Relaxed structures from a DFT study of Ru at the Σ19 (116)[1-10] symmetric tilt grain boundary in bcc Mo

They can include metastable forms and reference structures, such as a clean host or a free molecule. Learned potentials proposed many of the starting structures, and made any amorphous part.

A periodic cell (Mo107Ru), relaxed in r2SCAN with the first 14 atoms held:
108
Lattice="4.4559 6.867 0 -4.4559 6.867 0 0 0 28.1963" pbc="T T T"
Mo 1.114 2.808 0.49
Mo -1.114 4.983 0.503
Mo 1.114 9.675 0.49
Mo -1.114 11.85 0.503
Mo -3.342 7.111 1.03
Mo 1.114 7.111 1.03
Mo -1.114 2.448 1.872
Mo -1.114 9.315 1.872
Mo -1.114 6.894 26.593
Mo 3.342 6.894 26.593
Mo 1.114 4.845 27.133
Mo 1.114 11.712 27.133
Mo -1.114 2.544 27.307
Mo -1.114 9.411 27.307
Mo 1.113 4.703 2.205
Mo 1.114 11.569 2.205
Mo -1.115 6.809 2.645
Mo 3.341 6.809 2.647
Mo 1.113 2.087 3.324
Mo 1.113 8.954 3.324
Mo -1.115 4.299 3.744
Mo -1.115 11.167 3.743
Mo -3.344 6.455 4.236
Mo 1.113 6.455 4.236
Mo -1.115 1.745 4.813
Mo -1.115 8.613 4.813
Mo 1.113 3.931 5.29
Mo 1.113 10.798 5.29
Mo -1.115 6.103 5.774
Mo 3.34 6.102 5.777
Mo -3.344 8.258 6.324
Mo 1.113 8.258 6.324
Mo -1.116 3.565 6.829
Mo -1.115 10.435 6.827
Mo -3.343 5.739 7.324
Mo 1.112 5.739 7.324
Mo -1.115 7.895 7.869
Mo 3.34 7.892 7.874
Mo 1.112 3.205 8.363
Mo 1.112 10.072 8.363
Mo -1.116 5.381 8.847
Mo 3.34 5.376 8.867
Mo -3.346 7.545 9.392
Mo 1.116 7.546 9.393
Mo -1.115 2.84 9.916
Mo -1.116 9.712 9.912
Mo 1.107 5.041 10.357
Mo 1.116 11.907 10.357
Mo -1.115 7.188 10.95
Mo 3.34 7.177 10.973
Mo 1.119 2.463 11.444
Mo 1.106 9.33 11.444
Mo -1.116 4.706 11.835
Mo -1.116 11.552 11.884
Mo -3.335 6.854 12.518
Mo 1.104 6.855 12.519
Mo -1.116 2.03 13.043
Mo -1.116 8.892 13.024
Mo 1.127 4.352 13.245
Mo 1.096 11.221 13.245
Mo 1.132 1.906 14.605
Mo -1.116 4.054 14.586
Mo 1.093 8.773 14.605
Ru -1.116 10.902 14.637
Mo 3.339 6.611 15.014
Mo -1.117 6.633 15.112
Mo 1.096 4.421 15.963
Mo 1.128 11.286 15.963
Mo -1.115 2.16 16.284
Mo -1.116 9.004 16.286
Mo -3.354 6.92 16.702
Mo 1.122 6.92 16.702
Mo -1.116 4.783 17.415
Mo -1.116 11.634 17.369
Mo 1.115 2.563 17.817
Mo 1.109 9.43 17.817
Mo -1.116 7.272 18.325
Mo 3.339 7.271 18.296
Mo 1.111 5.119 18.889
Mo 1.113 11.986 18.889
Mo -1.115 2.934 19.368
Mo -1.115 9.802 19.364
Mo -3.347 7.63 19.848
Mo 1.116 7.63 19.848
Mo -1.115 5.479 20.405
Mo 3.34 5.473 20.386
Mo 1.114 3.304 20.902
Mo 1.111 10.171 20.902
Mo -1.116 7.998 21.397
Mo 3.34 7.995 21.393
Mo -3.342 5.844 21.947
Mo 1.112 5.844 21.947
Mo -1.115 3.668 22.436
Mo -1.115 10.538 22.436
Mo -3.343 8.362 22.931
Mo 1.113 8.363 22.931
Mo -1.114 6.199 23.467
Mo 3.341 6.197 23.464
Mo 1.113 4.037 23.988
Mo 1.114 10.904 23.988
Mo -1.115 1.832 24.423
Mo -1.115 8.701 24.422
Mo -3.343 6.56 25.039
Mo 1.114 6.56 25.039
Mo -1.114 4.425 25.518
Mo -1.114 11.293 25.518
Mo 1.114 2.183 25.924
Mo 1.113 9.049 25.924

A periodic cell (Mo107Ru), relaxed in r2SCAN with the first 14 atoms held:
108
Lattice="4.4559 6.867 0 -4.4559 6.867 0 0 0 28.1963" pbc="T T T"
Mo 1.114 2.808 0.49
Mo -1.114 4.983 0.503
Mo 1.114 9.675 0.49
Mo -1.114 11.85 0.503
Mo -3.342 7.111 1.03
Mo 1.114 7.111 1.03
Mo -1.114 2.448 1.872
Mo -1.114 9.315 1.872
Mo -1.114 6.894 26.593
Mo 3.342 6.894 26.593
Mo 1.114 4.845 27.133
Mo 1.114 11.712 27.133
Mo -1.114 2.544 27.307
Mo -1.114 9.411 27.307
Mo 1.114 4.691 2.205
Mo 1.114 11.557 2.205
Mo -1.114 6.795 2.643
Mo 3.341 6.794 2.643
Mo 1.114 2.061 3.319
Mo 1.114 8.926 3.318
Mo -1.115 4.273 3.742
Mo -1.114 11.14 3.743
Mo -3.343 6.423 4.232
Mo 1.113 6.421 4.235
Mo -1.113 8.571 4.808
Mo 3.342 8.571 4.808
Mo 1.114 3.886 5.285
Mo 1.115 10.751 5.284
Mo -1.115 6.053 5.768
Mo 3.343 6.053 5.768
Mo -3.342 8.203 6.317
Mo 1.114 8.199 6.321
Mo -1.112 3.504 6.821
Mo -1.115 10.371 6.821
Mo -3.342 5.677 7.308
Mo 1.114 5.671 7.327
Mo -1.11 7.821 7.868
Mo 3.339 7.821 7.868
Mo 1.114 9.991 8.349
Mo 1.114 3.126 8.355
Mo -1.114 5.301 8.839
Mo 3.342 5.3 8.839
Mo -3.341 7.453 9.372
Mo 1.115 7.452 9.403
Mo -1.109 2.744 9.906
Mo -1.117 9.611 9.906
Mo 1.114 11.823 10.31
Mo 1.114 4.94 10.351
Mo -1.101 7.081 10.987
Mo 3.33 7.081 10.986
Mo 1.115 2.306 11.425
Mo 1.115 9.201 11.43
Mo -1.143 4.592 11.793
Mo -1.085 11.459 11.792
Mo -3.341 6.77 12.531
Mo 1.115 6.736 12.616
Mo -1.106 1.978 13.078
Ru 1.114 4.174 13.093
Mo -1.122 8.845 13.078
Mo 1.114 11.073 13.171
Mo -1.091 4.194 14.522
Mo -1.136 11.061 14.522
Mo 1.115 1.936 14.633
Mo 1.114 8.826 14.625
Mo -1.139 6.731 15.172
Mo 3.366 6.731 15.172
Mo 1.114 4.53 15.875
Mo 1.114 11.401 15.935
Mo -1.109 2.296 16.282
Mo -1.119 9.163 16.282
Mo -3.342 7.031 16.747
Mo 1.114 7.026 16.725
Mo -1.116 4.88 17.385
Mo -1.112 11.747 17.385
Mo 1.113 2.674 17.81
Mo 1.113 9.535 17.813
Mo -1.111 7.375 18.321
Mo 3.338 7.375 18.322
Mo -3.342 5.209 18.889
Mo 1.114 5.205 18.866
Mo -1.114 3.024 19.363
Mo -1.114 9.891 19.363
Mo 1.114 7.712 19.849
Mo -3.342 7.713 19.854
Mo -1.114 5.551 20.399
Mo 3.342 5.551 20.398
Mo 1.114 3.376 20.899
Mo 1.114 10.241 20.899
Mo -1.114 8.064 21.399
Mo 3.342 8.064 21.399
Mo -3.342 5.905 21.947
Mo 1.114 5.904 21.942
Mo -1.113 3.726 22.435
Mo -1.114 10.593 22.435
Mo -3.341 8.415 22.93
Mo 1.115 8.414 22.93
Mo -1.113 6.242 23.468
Mo 3.342 6.242 23.468
Mo 1.115 4.076 23.986
Mo 1.115 10.942 23.986
Mo -1.113 1.868 24.421
Mo -1.114 8.735 24.421
Mo -3.341 6.584 25.042
Mo 1.114 6.584 25.04
Mo -1.113 4.446 25.52
Mo -1.113 11.312 25.52
Mo 1.114 2.202 25.923
Mo 1.114 9.069 25.923

A periodic cell (Mo108Ru), relaxed in r2SCAN with the first 14 atoms held:
109
Lattice="4.4559 6.867 0 -4.4559 6.867 0 0 0 28.1963" pbc="T T T"
Mo 1.114 2.808 0.49
Mo -1.114 4.983 0.503
Mo 1.114 9.675 0.49
Mo -1.114 11.85 0.503
Mo -3.342 7.111 1.03
Mo 1.114 7.111 1.03
Mo -1.114 2.448 1.872
Mo -1.114 9.315 1.872
Mo -1.114 6.894 26.593
Mo 3.342 6.894 26.593
Mo 1.114 4.845 27.133
Mo 1.114 11.712 27.133
Mo -1.114 2.544 27.307
Mo -1.114 9.411 27.307
Mo 1.115 4.699 2.183
Mo 1.114 11.566 2.183
Mo -1.114 6.801 2.61
Mo 3.342 6.8 2.612
Mo 1.113 2.07 3.297
Mo 1.115 8.937 3.297
Mo -1.114 4.291 3.709
Mo -1.115 11.158 3.706
Mo -3.343 6.438 4.197
Mo 1.115 6.438 4.197
Mo -1.114 1.727 4.766
Mo -1.114 8.591 4.769
Mo 1.114 3.909 5.241
Mo 1.114 10.776 5.241
Mo -1.114 6.076 5.715
Mo 3.342 6.08 5.714
Mo -3.34 8.228 6.272
Mo 1.112 8.227 6.272
Mo -1.114 3.535 6.761
Mo -1.114 10.405 6.756
Mo -3.339 5.706 7.258
Mo 1.111 5.705 7.258
Mo -1.114 7.861 7.787
Mo 3.342 7.862 7.776
Mo 1.111 3.161 8.287
Mo 1.117 10.028 8.287
Mo -1.113 5.334 8.767
Mo 3.343 5.334 8.761
Mo -3.34 7.496 9.312
Mo 1.114 7.495 9.312
Mo -1.113 2.804 9.821
Mo -1.113 9.64 9.795
Mo 1.118 4.988 10.269
Mo 1.111 11.856 10.269
Mo -1.113 7.14 10.836
Mo 3.342 7.159 10.764
Mo 1.113 2.4 11.372
Mo 1.117 9.268 11.373
Mo -1.113 11.377 11.681
Mo -1.113 4.646 11.765
Mo -3.246 6.84 12.399
Mo 1.019 6.84 12.4
Mo -1.114 2.095 12.953
Mo -1.113 8.859 13.077
Mo 1.134 4.283 13.173
Mo 1.095 11.15 13.174
Ru 3.343 6.385 13.347
Mo 1.099 1.881 14.614
Mo -1.113 4.117 14.568
Mo 1.13 8.749 14.616
Mo -1.114 10.922 14.622
Mo -1.115 6.637 15.211
Mo 3.341 6.597 15.65
Mo 1.11 4.403 16.009
Mo 1.119 11.269 16.009
Mo -1.114 9.035 16.331
Mo -1.114 2.224 16.382
Mo -3.306 6.935 16.869
Mo 1.076 6.936 16.869
Mo -1.114 4.774 17.453
Mo -1.114 11.614 17.517
Mo 1.113 2.58 17.894
Mo 1.115 9.447 17.895
Mo -1.114 7.289 18.397
Mo 3.342 7.311 18.487
Mo 1.109 5.126 18.969
Mo 1.12 11.993 18.969
Mo -1.114 2.951 19.442
Mo -1.114 9.808 19.438
Mo -3.339 7.641 19.933
Mo 1.111 7.641 19.934
Mo -1.114 5.482 20.463
Mo 3.342 5.483 20.48
Mo 1.114 3.31 20.964
Mo 1.115 10.177 20.964
Mo -1.113 8.006 21.457
Mo 3.342 8.01 21.478
Mo -3.341 5.854 22.004
Mo 1.114 5.854 22.004
Mo -1.113 3.679 22.489
Mo -1.113 10.544 22.49
Mo -3.339 8.371 22.979
Mo 1.113 8.371 22.979
Mo -1.113 6.203 23.507
Mo 3.343 6.205 23.511
Mo 1.115 4.043 24.024
Mo 1.114 10.91 24.024
Mo -1.113 1.838 24.457
Mo -1.113 8.703 24.454
Mo -3.341 6.563 25.071
Mo 1.115 6.563 25.07
Mo -1.113 4.43 25.542
Mo -1.113 11.295 25.543
Mo 1.115 2.185 25.946
Mo 1.114 9.052 25.947

A periodic cell (Mo108Ru), relaxed in r2SCAN with the first 14 atoms held:
109
Lattice="4.4559 6.867 0 -4.4559 6.867 0 0 0 28.1963" pbc="T T T"
Mo 1.114 2.808 0.49
Mo -1.114 4.983 0.503
Mo 1.114 9.675 0.49
Mo -1.114 11.85 0.503
Mo -3.342 7.111 1.03
Mo 1.114 7.111 1.03
Mo -1.114 2.448 1.872
Mo -1.114 9.315 1.872
Mo -1.114 6.894 26.593
Mo 3.342 6.894 26.593
Mo 1.114 4.845 27.133
Mo 1.114 11.712 27.133
Mo -1.114 2.544 27.307
Mo -1.114 9.411 27.307
Mo 1.114 4.695 2.184
Mo 1.114 11.564 2.184
Mo -1.115 6.798 2.615
Mo 3.341 6.797 2.615
Mo 1.113 2.064 3.295
Mo 1.114 8.932 3.294
Mo -1.114 4.283 3.713
Mo -1.115 11.15 3.713
Mo -3.343 6.43 4.199
Mo 1.113 6.432 4.197
Mo -1.113 1.715 4.773
Mo -1.115 8.582 4.773
Mo 1.114 3.899 5.241
Mo 1.114 10.767 5.242
Mo -1.115 6.068 5.722
Mo 3.341 6.068 5.722
Mo -3.343 8.216 6.269
Mo 1.113 8.22 6.257
Mo -1.115 3.517 6.768
Mo -1.114 10.384 6.768
Mo -3.342 5.688 7.262
Mo 1.114 5.69 7.25
Mo -1.114 7.839 7.798
Mo 3.343 7.839 7.798
Mo 1.114 3.14 8.286
Mo 1.114 10.017 8.292
Mo -1.117 5.318 8.771
Mo 3.345 5.318 8.772
Mo -3.341 7.473 9.312
Mo 1.115 7.496 9.26
Mo -1.118 2.77 9.832
Mo -1.108 9.638 9.833
Mo 1.115 4.94 10.232
Mo 1.115 11.829 10.29
Mo -1.13 7.11 10.852
Mo 3.36 7.109 10.853
Mo 1.115 2.328 11.342
Mo 1.115 9.274 11.362
Mo -1.123 4.587 11.749
Mo -1.103 11.454 11.75
Mo 1.113 6.792 12.153
Mo -3.34 6.785 12.461
Mo -1.135 1.99 13.035
Mo -1.092 8.859 13.036
Mo 1.114 4.113 13.085
Mo 1.115 11.149 13.206
Ru 1.121 6.252 14.448
Mo 1.115 1.882 14.559
Mo -1.075 4.149 14.579
Mo -1.15 11.016 14.579
Mo 1.117 8.862 14.676
Mo -1.26 6.707 15.261
Mo 3.495 6.707 15.262
Mo 1.115 11.335 15.999
Mo 1.114 4.328 16.065
Mo -1.111 2.223 16.338
Mo -1.114 9.089 16.338
Mo -3.34 6.967 16.881
Mo 1.115 6.994 16.964
Mo -1.108 4.807 17.465
Mo -1.118 11.674 17.464
Mo 1.115 2.584 17.926
Mo 1.115 9.483 17.897
Mo -1.113 7.311 18.397
Mo 3.343 7.31 18.396
Mo 1.115 5.141 18.968
Mo 1.115 12.008 18.968
Mo -1.117 2.962 19.435
Mo -1.108 9.829 19.435
Mo -3.34 7.661 19.938
Mo 1.116 7.663 19.951
Mo -1.114 5.499 20.461
Mo 3.346 5.498 20.46
Mo 1.115 3.328 20.968
Mo 1.115 10.193 20.964
Mo -1.114 8.017 21.449
Mo 3.344 8.017 21.449
Mo -3.341 5.863 22.005
Mo 1.115 5.866 22.004
Mo -1.112 3.688 22.485
Mo -1.113 10.554 22.485
Mo -3.34 8.381 22.98
Mo 1.115 8.383 22.984
Mo -1.111 6.212 23.506
Mo 3.343 6.212 23.506
Mo 1.116 4.051 24.027
Mo 1.116 10.918 24.024
Mo -1.113 1.843 24.45
Mo -1.112 8.71 24.45
Mo -3.341 6.567 25.073
Mo 1.115 6.567 25.071
Mo -1.112 4.432 25.54
Mo -1.113 11.299 25.54
Mo 1.115 2.189 25.947
Mo 1.114 9.055 25.948

A periodic cell (Mo107Ru), relaxed in r2SCAN with the first 14 atoms held:
108
Lattice="4.4559 6.867 0 -4.4559 6.867 0 0 0 28.1963" pbc="T T T"
Mo 1.114 2.808 0.49
Mo -1.114 4.983 0.503
Mo 1.114 9.675 0.49
Mo -1.114 11.85 0.503
Mo -3.342 7.111 1.03
Mo 1.114 7.111 1.03
Mo -1.114 2.448 1.872
Mo -1.114 9.315 1.872
Mo -1.114 6.894 26.593
Mo 3.342 6.894 26.593
Mo 1.114 4.845 27.133
Mo 1.114 11.712 27.133
Mo -1.114 2.544 27.307
Mo -1.114 9.411 27.307
Mo 1.114 4.704 2.204
Mo 1.114 11.57 2.204
Mo -1.114 6.811 2.645
Mo 3.342 6.811 2.645
Mo 1.114 2.089 3.324
Mo 1.114 8.956 3.324
Mo -1.115 4.303 3.742
Mo -1.114 11.17 3.742
Mo -3.343 6.458 4.233
Mo 1.113 6.458 4.234
Mo -1.114 1.75 4.813
Mo -1.114 8.617 4.813
Mo 1.114 3.936 5.289
Mo 1.114 10.803 5.288
Mo -1.114 6.107 5.775
Mo 3.341 6.107 5.774
Mo -3.342 8.264 6.323
Mo 1.114 8.264 6.322
Mo -1.115 3.571 6.825
Mo -1.114 10.438 6.826
Mo -3.343 5.746 7.318
Mo 1.113 5.745 7.323
Mo -1.115 7.9 7.869
Mo 3.341 7.9 7.869
Mo 1.113 3.211 8.36
Mo 1.113 10.077 8.361
Mo -1.114 5.384 8.857
Mo 3.342 5.384 8.858
Mo -3.342 7.553 9.388
Mo 1.114 7.55 9.388
Mo -1.113 2.849 9.911
Mo -1.115 9.716 9.911
Mo 1.113 11.919 10.34
Mo 1.113 5.048 10.36
Mo -1.114 7.194 10.955
Mo 3.341 7.194 10.955
Mo 1.114 2.472 11.441
Mo 1.114 9.332 11.439
Mo -1.109 4.707 11.864
Mo -1.12 11.574 11.864
Mo -3.342 6.863 12.504
Mo 1.114 6.861 12.517
Mo -1.114 2.044 13.036
Mo -1.116 8.911 13.036
Mo 1.114 11.221 13.224
Mo 1.113 4.361 13.275
Mo 1.114 1.851 14.581
Mo -1.115 4.035 14.61
Mo 1.114 8.752 14.612
Mo -1.114 10.901 14.609
Mo -1.122 6.608 15.105
Mo 3.348 6.608 15.105
Ru 1.113 4.366 15.991
Mo 1.113 11.267 15.979
Mo -1.108 2.146 16.3
Mo -1.12 9.013 16.3
Mo -3.343 6.923 16.736
Mo 1.113 6.893 16.681
Mo -1.136 4.779 17.408
Mo -1.093 11.646 17.408
Mo 1.113 2.55 17.823
Mo 1.113 9.42 17.828
Mo -1.108 7.263 18.307
Mo 3.335 7.263 18.307
Mo 1.114 5.108 18.866
Mo 1.114 11.984 18.913
Mo -1.108 2.928 19.365
Mo -1.12 9.795 19.365
Mo 1.114 7.619 19.846
Mo -3.342 7.62 19.87
Mo -1.114 5.468 20.401
Mo 3.341 5.468 20.401
Mo 1.114 3.3 20.903
Mo 1.114 10.164 20.909
Mo -1.113 7.992 21.398
Mo 3.34 7.992 21.398
Mo 1.114 5.836 21.938
Mo -3.342 5.842 21.953
Mo -1.114 3.666 22.439
Mo -1.115 10.533 22.438
Mo -3.342 8.36 22.935
Mo 1.114 8.357 22.933
Mo -1.114 6.193 23.468
Mo 3.343 6.193 23.468
Mo 1.114 4.034 23.99
Mo 1.114 10.899 23.99
Mo -1.114 1.829 24.424
Mo -1.113 8.696 24.424
Mo -3.341 6.558 25.041
Mo 1.114 6.556 25.039
Mo -1.113 4.423 25.518
Mo -1.113 11.29 25.518
Mo 1.114 2.181 25.925
Mo 1.114 9.046 25.926

A periodic cell (Mo107Ru), relaxed in r2SCAN with the first 14 atoms held:
108
Lattice="4.4559 6.867 0 -4.4559 6.867 0 0 0 28.1963" pbc="T T T"
Mo 1.114 2.808 0.49
Mo -1.114 4.983 0.503
Mo 1.114 9.675 0.49
Mo -1.114 11.85 0.503
Mo -3.342 7.111 1.03
Mo 1.114 7.111 1.03
Mo -1.114 2.448 1.872
Mo -1.114 9.315 1.872
Mo -1.114 6.894 26.593
Mo 3.342 6.894 26.593
Mo 1.114 4.845 27.133
Mo 1.114 11.712 27.133
Mo -1.114 2.544 27.307
Mo -1.114 9.411 27.307
Mo 1.114 4.692 2.204
Mo 1.115 11.559 2.204
Mo -1.114 6.797 2.642
Mo 3.341 6.794 2.643
Mo 1.113 2.061 3.317
Mo 1.115 8.928 3.317
Mo -1.114 4.275 3.74
Mo -1.114 11.142 3.74
Mo -3.342 6.423 4.231
Mo 1.113 6.423 4.231
Mo -1.113 8.576 4.804
Mo 3.343 8.572 4.807
Mo 1.115 3.892 5.283
Mo 1.115 10.758 5.282
Mo -1.114 6.061 5.763
Mo 3.342 6.055 5.777
Mo -3.343 8.208 6.316
Mo 1.116 8.208 6.316
Mo -1.113 3.509 6.815
Mo -1.113 10.378 6.82
Mo -3.341 5.678 7.312
Mo 1.115 5.678 7.312
Mo -1.113 7.823 7.848
Mo 3.343 7.821 7.872
Mo 1.12 3.131 8.353
Mo 1.108 9.998 8.353
Mo -1.113 5.312 8.815
Mo 3.342 5.301 8.861
Mo -3.346 7.46 9.387
Mo 1.121 7.46 9.387
Mo -1.113 2.751 9.895
Mo -1.113 9.617 9.901
Mo 1.096 4.97 10.319
Mo 1.133 11.837 10.319
Mo -1.113 7.099 10.954
Mo 3.343 7.071 11.002
Mo 1.121 2.336 11.415
Mo 1.11 9.202 11.415
Mo -1.113 4.584 11.784
Ru -1.113 11.397 11.774
Mo -3.351 6.754 12.518
Mo 1.125 6.754 12.517
Mo -1.113 1.978 13.066
Mo -1.114 8.803 13.096
Mo 1.106 4.203 13.151
Mo 1.123 11.069 13.151
Mo -1.113 11.062 14.505
Mo 1.118 1.962 14.62
Mo -1.113 4.182 14.559
Mo 1.112 8.829 14.619
Mo -1.114 6.72 15.176
Mo 3.341 6.726 15.169
Mo 1.12 4.521 15.914
Mo 1.11 11.389 15.913
Mo -1.113 2.275 16.29
Mo -1.113 9.148 16.278
Mo -3.341 7.022 16.741
Mo 1.114 7.022 16.741
Mo -1.114 4.876 17.407
Mo -1.113 11.739 17.384
Mo 1.116 2.661 17.817
Mo 1.112 9.528 17.817
Mo -1.114 7.368 18.324
Mo 3.342 7.366 18.325
Mo -3.341 5.199 18.883
Mo 1.114 5.199 18.883
Mo -1.113 3.015 19.367
Mo -1.113 9.882 19.366
Mo -3.341 7.705 19.854
Mo 1.115 7.705 19.854
Mo -1.113 5.547 20.406
Mo 3.342 5.545 20.399
Mo 1.114 3.369 20.903
Mo 1.114 10.236 20.903
Mo -1.114 8.059 21.401
Mo 3.342 8.059 21.401
Mo -3.342 5.9 21.947
Mo 1.114 5.9 21.947
Mo -1.113 3.722 22.438
Mo -1.114 10.589 22.438
Mo -3.341 8.411 22.932
Mo 1.114 8.411 22.931
Mo -1.113 6.238 23.471
Mo 3.343 6.238 23.47
Mo 1.115 4.072 23.989
Mo 1.115 10.939 23.989
Mo -1.113 1.865 24.423
Mo -1.113 8.732 24.422
Mo -3.341 6.582 25.043
Mo 1.114 6.582 25.043
Mo -1.113 4.444 25.521
Mo -1.113 11.311 25.521
Mo 1.114 2.201 25.923
Mo 1.113 9.068 25.923

A periodic cell (Mo107Ru), relaxed in r2SCAN with the first 14 atoms held:
108
Lattice="4.4559 6.867 0 -4.4559 6.867 0 0 0 28.1963" pbc="T T T"
Mo 1.114 2.808 0.49
Mo -1.114 4.983 0.503
Mo 1.114 9.675 0.49
Mo -1.114 11.85 0.503
Mo -3.342 7.111 1.03
Mo 1.114 7.111 1.03
Mo -1.114 2.448 1.872
Mo -1.114 9.315 1.872
Mo -1.114 6.894 26.593
Mo 3.342 6.894 26.593
Mo 1.114 4.845 27.133
Mo 1.114 11.712 27.133
Mo -1.114 2.544 27.307
Mo -1.114 9.411 27.307
Mo 1.115 4.69 2.202
Mo 1.115 11.556 2.202
Mo -1.114 6.792 2.639
Mo 3.342 6.791 2.639
Mo 1.114 2.056 3.315
Mo 1.115 8.923 3.316
Mo -1.113 4.269 3.738
Mo -1.113 11.136 3.737
Mo -3.341 6.417 4.228
Mo 1.115 6.417 4.228
Mo -1.112 8.565 4.803
Mo 3.344 8.565 4.802
Mo 1.116 3.879 5.278
Mo 1.116 10.746 5.278
Mo -1.112 6.047 5.762
Mo 3.344 6.047 5.762
Mo -3.34 8.193 6.312
Mo 1.116 8.193 6.312
Mo -1.112 3.496 6.811
Mo -1.112 10.362 6.811
Mo -3.339 5.665 7.307
Mo 1.115 5.665 7.307
Mo -1.111 7.809 7.859
Mo 3.345 7.81 7.856
Mo 1.116 3.112 8.344
Mo 1.117 9.979 8.344
Mo -1.111 5.291 8.827
Mo 3.345 5.288 8.824
Mo -3.338 7.441 9.379
Mo 1.117 7.441 9.379
Mo -1.11 2.728 9.886
Mo -1.11 9.59 9.889
Mo 1.118 4.936 10.315
Mo 1.117 11.803 10.315
Mo -1.11 7.066 10.972
Mo 3.346 7.058 10.957
Mo 1.112 2.301 11.42
Mo 1.123 9.168 11.42
Mo -1.11 4.56 11.78
Mo -1.11 11.406 11.771
Mo -3.353 6.728 12.537
Mo 1.133 6.728 12.537
Mo -1.11 1.948 13.07
Mo -1.111 8.833 13.092
Mo 1.113 4.159 13.157
Mo 1.121 11.025 13.157
Mo -1.11 11.152 14.548
Mo 1.103 1.943 14.648
Mo -1.11 4.185 14.553
Mo 1.134 8.809 14.648
Mo -1.112 6.747 15.206
Ru 3.344 6.761 15.242
Mo 1.118 4.548 15.926
Mo 1.117 11.415 15.926
Mo -1.111 2.332 16.31
Mo -1.111 9.179 16.278
Mo -3.339 7.041 16.749
Mo 1.117 7.041 16.75
Mo -1.111 4.903 17.404
Mo -1.111 11.749 17.421
Mo 1.116 2.679 17.821
Mo 1.117 9.546 17.821
Mo -1.112 7.387 18.335
Mo 3.344 7.386 18.326
Mo -3.34 5.218 18.888
Mo 1.117 5.218 18.888
Mo -1.111 3.033 19.375
Mo -1.111 9.891 19.377
Mo -3.341 7.718 19.86
Mo 1.119 7.718 19.86
Mo -1.111 5.559 20.408
Mo 3.344 5.557 20.405
Mo 1.117 3.381 20.909
Mo 1.116 10.248 20.909
Mo -1.112 8.071 21.407
Mo 3.344 8.07 21.402
Mo -3.34 5.91 21.953
Mo 1.116 5.91 21.953
Mo -1.112 3.731 22.443
Mo -1.112 10.596 22.442
Mo -3.339 8.418 22.935
Mo 1.116 8.418 22.936
Mo -1.112 6.245 23.473
Mo 3.344 6.245 23.472
Mo 1.116 4.078 23.992
Mo 1.116 10.945 23.991
Mo -1.112 1.87 24.425
Mo -1.112 8.738 24.426
Mo -3.341 6.586 25.046
Mo 1.116 6.586 25.046
Mo -1.112 4.447 25.523
Mo -1.113 11.314 25.522
Mo 1.113 2.204 25.925
Mo 1.115 9.071 25.925

A slab (Mo107Ru), relaxed in r2SCAN with the first 14 atoms held:
108
Lattice="4.4559 6.867 0 -4.4559 6.867 0 0 0 39.98" pbc="T T F"
Mo -1.113 6.954 18.646
Mo 3.343 6.954 18.646
Mo 1.115 4.88 19.193
Mo 1.115 11.747 19.193
Mo -1.113 2.616 19.312
Mo -1.113 9.483 19.312
Mo 1.115 2.745 20.704
Mo -1.113 4.949 20.741
Mo 1.115 9.612 20.704
Mo -1.113 11.816 20.741
Mo -3.341 7.062 21.288
Mo 1.115 7.062 21.288
Mo -1.113 2.389 22.086
Mo -1.113 9.256 22.086
Mo -1.113 4.183 6.493
Ru -1.113 11.074 6.633
Mo 1.15 1.956 7
Mo 1.08 8.823 7
Mo -1.113 6.532 7.428
Mo 3.343 6.607 7.415
Mo 1.081 4.428 7.784
Mo 1.149 11.295 7.784
Mo -1.113 2.313 8.285
Mo -1.113 9.13 8.304
Mo -3.353 6.999 8.813
Mo 1.128 6.999 8.813
Mo -1.113 4.831 9.394
Mo -1.113 11.711 9.379
Mo 1.117 2.674 9.894
Mo 1.113 9.541 9.894
Mo -1.113 7.351 10.405
Mo 3.343 7.36 10.399
Mo -3.347 5.187 10.877
Mo 1.122 5.187 10.877
Mo -1.113 3.011 11.403
Mo -1.113 9.879 11.394
Mo -3.339 7.708 11.908
Mo 1.114 7.708 11.908
Mo -1.113 5.542 12.442
Mo 3.343 5.549 12.432
Mo 1.117 3.385 12.952
Mo 1.114 10.252 12.952
Mo -1.113 8.075 13.438
Mo 3.343 8.075 13.44
Mo -3.339 5.915 13.973
Mo 1.114 5.915 13.973
Mo -1.113 3.743 14.47
Mo -1.113 10.609 14.469
Mo -3.341 8.43 14.959
Mo 1.115 8.43 14.959
Mo -1.113 6.266 15.51
Mo 3.343 6.263 15.509
Mo 1.115 4.111 16.023
Mo 1.115 10.977 16.023
Mo -1.113 1.899 16.45
Mo -1.113 8.767 16.448
Mo -3.341 6.627 17.087
Mo 1.116 6.627 17.087
Mo -1.113 4.502 17.547
Mo -1.113 11.368 17.547
Mo 1.115 2.259 17.934
Mo 1.115 9.125 17.934
Mo 1.115 4.636 22.433
Mo 1.115 11.503 22.433
Mo -1.113 6.748 22.875
Mo 3.343 6.748 22.875
Mo 1.115 2.021 23.544
Mo 1.115 8.887 23.544
Mo -1.113 4.237 23.96
Mo -1.113 11.104 23.96
Mo -3.341 6.386 24.46
Mo 1.115 6.386 24.46
Mo -1.113 8.545 25.034
Mo 3.343 8.545 25.034
Mo 1.115 3.863 25.513
Mo 1.115 10.73 25.513
Mo -1.113 6.035 26.004
Mo 3.343 6.035 26.004
Mo -3.341 8.192 26.546
Mo 1.115 8.192 26.546
Mo -1.113 3.505 27.029
Mo -1.113 10.372 27.029
Mo -3.341 5.666 27.539
Mo 1.115 5.666 27.539
Mo -1.113 7.826 28.076
Mo 3.343 7.826 28.076
Mo 1.115 3.127 28.585
Mo 1.115 9.994 28.585
Mo -1.113 5.305 29.097
Mo 3.342 5.305 29.097
Mo -3.341 7.477 29.575
Mo 1.115 7.477 29.575
Mo -1.113 2.789 30.085
Mo -1.113 9.656 30.085
Mo 1.114 4.956 30.584
Mo 1.115 11.823 30.584
Mo -1.113 7.115 31.167
Mo 3.342 7.115 31.167
Mo 1.114 2.428 31.706
Mo 1.115 9.295 31.706
Mo -1.113 4.547 32.185
Mo -1.113 11.414 32.185
Mo -3.341 6.636 32.557
Mo 1.114 6.636 32.557
Mo -1.113 2.052 32.983
Mo -1.113 8.919 32.983
Mo 1.114 4.29 33.481
Mo 1.115 11.157 33.481
